Relaxed crystal structures

Sr5W3O14 (Cc), relaxed in HSE06:
{"group": "Cc", "cell": {"a": 10.834, "b": 10.739, "c": 10.874, "beta": 89.91}, "sites": [["Sr", "4a", 0, -0.0018, 0], ["Sr", "4a", -0.0017, 0.4988, 0.0511], ["Sr", "4a", 0.0036, 0.2653, 0.2879], ["Sr", "4a", 0.2423, 0.2633, 0.5376], ["Sr", "4a", 0.2364, 0.2383, 0.0155], ["W", "4a", 0.2419, 0.4922, 0.773], ["W", "4a", 0.2424, 0.009, 0.7784], ["W", "4a", 0.4835, 0.2497, 0.2755], ["O", "4a", 0.0124, 0.207, 0.6117], ["O", "4a", 0.0112, 0.2937, 0.939], ["O", "4a", 0.126, 0.1266, 0.8195], ["O", "4a", 0.1271, 0.3728, 0.7334], ["O", "4a", 0.1518, 0.4288, 0.4018], ["O", "4a", 0.1576, 0.0635, 0.1476], ["O", "4a", 0.1662, 0.3874, 0.1686], ["O", "4a", 0.1727, 0.1116, 0.3838], ["O", "4a", 0.3347, 0.3917, 0.8834], ["O", "4a", 0.3385, 0.1112, 0.6694], ["O", "4a", 0.3487, 0.4375, 0.649], ["O", "4a", 0.3526, 0.0725, 0.9007], ["O", "4a", 0.3766, 0.1273, 0.234], ["O", "4a", 0.3743, 0.3701, 0.3174]]}

SrZn2O3 (Cmc21), relaxed in HSEsol:
{"group": "Cmc2_1", "cell": {"a": 10.429, "b": 5.968, "c": 5.333}, "sites": [["Sr", "4a", 0, 0.3012, 0.525], ["Zn", "8b", 0.1751, 0.1695, 0.0411], ["O", "8b", 0.1968, 0.1306, 0.4028], ["O", "4a", 0, 0.2918, 0.9965]]}

Sr3Al2O6 (I4/mmm), relaxed in HSE06:
{"group": "I4/mmm", "cell": {"a": 3.744, "c": 20.162}, "sites": [["Sr", "2a", 0, 0, 0], ["Sr", "4e", 0, 0, 0.1824], ["Al", "4e", 0, 0, 0.3957], ["O", "4e", 0, 0, 0.3069], ["O", "8g", 0, 0.5, 0.0857]]}

Sr3Al2O6 (C2/c), relaxed in HSE06:
{"group": "C2/c", "cell": {"a": 19.776, "b": 5.938, "c": 5.451, "beta": 90.23}, "sites": [["Sr", "4e", 0, 0.691, 0.25], ["Sr", "8f", 0.1811, 0.3252, 0.7459], ["Al", "8f", 0.1125, 0.1693, 0.2326], ["O", "8f", 0.1987, 0.2484, 0.2523], ["O", "8f", 0.0784, 0.401, 0.0869], ["O", "8f", 0.0947, 0.0655, 0.5331]]}

Sr4Cu2O7 (P21/c), relaxed in HSE06:
{"group": "P2_1/c", "cell": {"a": 6.684, "b": 5.489, "c": 10.751, "beta": 113.82}, "sites": [["Sr", "4e", 0.2877, 0.2211, 0.2071], ["Sr", "4e", 0.2878, 0.7311, 0.438], ["Cu", "4e", 0.0007, 0.2431, 0.3867], ["O", "2a", 0, 0, 0], ["O", "4e", 0.0009, 0.5049, 0.7816], ["O", "4e", 0.3068, 0.7304, 0.1871], ["O", "4e", 0.308, 0.2385, 0.4659]]}

SrZrO3 (Pnma), relaxed in HSE06:
{"group": "Pnma", "cell": {"a": 5.827, "b": 8.193, "c": 5.779}, "sites": [["Sr", "4c", 0.0298, 0.25, 0.4936], ["Zr", "4a", 0, 0, 0], ["O", "4c", 0.4815, 0.25, 0.573], ["O", "8d", 0.215, 0.5384, 0.7148]]}
